Relaxed structures: InAlP2

Biaxial strain was applied to InAlP2 in the (001) plane. Positive strain is tensile. The atoms and the rest of the lattice relaxed, so that the only stress is the imposed one.

InAlP2 (P-4m2), relaxed in r2SCAN (VASP):
{"group": "P-4m2", "cell": {"a": 4.014, "c": 5.689}, "sites": [["Al", "1c", 0.5, 0.5, 0.5], ["In", "1a", 0, 0, 0], ["P", "2g", 0, 0.5, 0.2727]]}

InAlP2 (P-4m2), relaxed in vdW-DF2 (VASP):
{"group": "P-4m2", "cell": {"a": 4.108, "c": 5.851}, "sites": [["Al", "1c", 0.5, 0.5, 0.5], ["In", "1a", 0, 0, 0], ["P", "2g", 0, 0.5, 0.2756]]}

InAlP2 (P-4m2), relaxed in AM05 (Quantum ESPRESSO):
{"group": "P-4m2", "cell": {"a": 4.012, "c": 5.673}, "sites": [["Al", "1c", 0.5, 0.5, 0.5], ["In", "1a", 0, 0, 0], ["P", "2g", 0, 0.5, 0.2715]]}

InAlP2 (P-4m2), relaxed in WC (SIESTA):
{"group": "P-4m2", "cell": {"a": 4.03, "c": 5.698}, "sites": [["Al", "1c", 0.5, 0.5, 0.5], ["In", "1a", 0, 0, 0], ["P", "2g", 0, 0.5, 0.2722]]}

InAlP2 (P-4m2), +1% biaxial strain in the (001) plane, relaxed in r2SCAN (VASP):
{"group": "P-4m2", "cell": {"a": 4.054, "c": 5.628}, "sites": [["Al", "1c", 0.5, 0.5, 0.5], ["In", "1a", 0, 0, 0], ["P", "2g", 0, 0.5, 0.273]]}

InAlP2 (P-4m2), +1% biaxial strain in the (001) plane, relaxed in PBEsol (VASP):
{"group": "P-4m2", "cell": {"a": 4.048, "c": 5.601}, "sites": [["Al", "1c", 0.5, 0.5, 0.5], ["In", "1a", 0, 0, 0], ["P", "2g", 0, 0.5, 0.2722]]}

InAlP2 (P-4m2), +1% biaxial strain in the (001) plane, relaxed in vdW-DF2 (VASP):
{"group": "P-4m2", "cell": {"a": 4.149, "c": 5.797}, "sites": [["Al", "1c", 0.5, 0.5, 0.5], ["In", "1a", 0, 0, 0], ["P", "2g", 0, 0.5, 0.2758]]}

InAlP2 (P-4m2), +1% biaxial strain in the (001) plane, relaxed in AM05 (Quantum ESPRESSO):
{"group": "P-4m2", "cell": {"a": 4.052, "c": 5.612}, "sites": [["Al", "1c", 0.5, 0.5, 0.5], ["In", "1a", 0, 0, 0], ["P", "2g", 0, 0.5, 0.2719]]}

InAlP2 (P-4m2), +1% biaxial strain in the (001) plane, relaxed in WC (SIESTA):
{"group": "P-4m2", "cell": {"a": 4.07, "c": 5.634}, "sites": [["Al", "1c", 0.5, 0.5, 0.5], ["In", "1a", 0, 0, 0], ["P", "2g", 0, 0.5, 0.2725]]}

InAlP2 (P-4m2), +2% biaxial strain in the (001) plane, relaxed in r2SCAN (VASP):
{"group": "P-4m2", "cell": {"a": 4.094, "c": 5.566}, "sites": [["Al", "1c", 0.5, 0.5, 0.5], ["In", "1a", 0, 0, 0], ["P", "2g", 0, 0.5, 0.2733]]}

InAlP2 (P-4m2), +2% biaxial strain in the (001) plane, relaxed in PBEsol (VASP):
{"group": "P-4m2", "cell": {"a": 4.088, "c": 5.536}, "sites": [["Al", "1c", 0.5, 0.5, 0.5], ["In", "1a", 0, 0, 0], ["P", "2g", 0, 0.5, 0.2726]]}

InAlP2 (P-4m2), +2% biaxial strain in the (001) plane, relaxed in vdW-DF2 (VASP):
{"group": "P-4m2", "cell": {"a": 4.19, "c": 5.743}, "sites": [["Al", "1c", 0.5, 0.5, 0.5], ["In", "1a", 0, 0, 0], ["P", "2g", 0, 0.5, 0.2761]]}

InAlP2 (P-4m2), +2% biaxial strain in the (001) plane, relaxed in AM05 (Quantum ESPRESSO):
{"group": "P-4m2", "cell": {"a": 4.092, "c": 5.549}, "sites": [["Al", "1c", 0.5, 0.5, 0.5], ["In", "1a", 0, 0, 0], ["P", "2g", 0, 0.5, 0.2722]]}

InAlP2 (P-4m2), +2% biaxial strain in the (001) plane, relaxed in WC (SIESTA):
{"group": "P-4m2", "cell": {"a": 4.11, "c": 5.569}, "sites": [["Al", "1c", 0.5, 0.5, 0.5], ["In", "1a", 0, 0, 0], ["P", "2g", 0, 0.5, 0.273]]}

InAlP2 (P-4m2), +3% biaxial strain in the (001) plane, relaxed in r2SCAN (VASP):
{"group": "P-4m2", "cell": {"a": 4.134, "c": 5.503}, "sites": [["Al", "1c", 0.5, 0.5, 0.5], ["In", "1a", 0, 0, 0], ["P", "2g", 0, 0.5, 0.2737]]}

InAlP2 (P-4m2), +3% biaxial strain in the (001) plane, relaxed in PBEsol (VASP):
{"group": "P-4m2", "cell": {"a": 4.128, "c": 5.469}, "sites": [["Al", "1c", 0.5, 0.5, 0.5], ["In", "1a", 0, 0, 0], ["P", "2g", 0, 0.5, 0.2731]]}

InAlP2 (P-4m2), +3% biaxial strain in the (001) plane, relaxed in vdW-DF2 (VASP):
{"group": "P-4m2", "cell": {"a": 4.231, "c": 5.688}, "sites": [["Al", "1c", 0.5, 0.5, 0.5], ["In", "1a", 0, 0, 0], ["P", "2g", 0, 0.5, 0.2764]]}

InAlP2 (P-4m2), +3% biaxial strain in the (001) plane, relaxed in AM05 (Quantum ESPRESSO):
{"group": "P-4m2", "cell": {"a": 4.132, "c": 5.484}, "sites": [["Al", "1c", 0.5, 0.5, 0.5], ["In", "1a", 0, 0, 0], ["P", "2g", 0, 0.5, 0.2727]]}

InAlP2 (P-4m2), +3% biaxial strain in the (001) plane, relaxed in WC (SIESTA):
{"group": "P-4m2", "cell": {"a": 4.151, "c": 5.503}, "sites": [["Al", "1c", 0.5, 0.5, 0.5], ["In", "1a", 0, 0, 0], ["P", "2g", 0, 0.5, 0.2734]]}

InAlP2 (P-4m2), +3% biaxial strain in the (001) plane, other dimensions held, relaxed in r2SCAN (VASP):
{"group": "P-4m2", "cell": {"a": 4.134, "c": 5.689}, "sites": [["Al", "1c", 0.5, 0.5, 0.5], ["In", "1a", 0, 0, 0], ["P", "2g", 0, 0.5, 0.2727]]}

InAlP2 (P-4m2), +3% biaxial strain in the (001) plane, other dimensions held, relaxed in PBEsol (VASP):
{"group": "P-4m2", "cell": {"a": 4.128, "c": 5.665}, "sites": [["Al", "1c", 0.5, 0.5, 0.5], ["In", "1a", 0, 0, 0], ["P", "2g", 0, 0.5, 0.2718]]}

InAlP2 (P-4m2), +3% biaxial strain in the (001) plane, other dimensions held, relaxed in vdW-DF2 (VASP):
{"group": "P-4m2", "cell": {"a": 4.231, "c": 5.85}, "sites": [["Al", "1c", 0.5, 0.5, 0.5], ["In", "1a", 0, 0, 0], ["P", "2g", 0, 0.5, 0.2757]]}

InAlP2 (P-4m2), +3% biaxial strain in the (001) plane, other dimensions held, relaxed in AM05 (Quantum ESPRESSO):
{"group": "P-4m2", "cell": {"a": 4.132, "c": 5.673}, "sites": [["Al", "1c", 0.5, 0.5, 0.5], ["In", "1a", 0, 0, 0], ["P", "2g", 0, 0.5, 0.2715]]}

InAlP2 (P-4m2), +3% biaxial strain in the (001) plane, other dimensions held, relaxed in WC (SIESTA):
{"group": "P-4m2", "cell": {"a": 4.151, "c": 5.698}, "sites": [["Al", "1c", 0.5, 0.5, 0.5], ["In", "1a", 0, 0, 0], ["P", "2g", 0, 0.5, 0.2722]]}
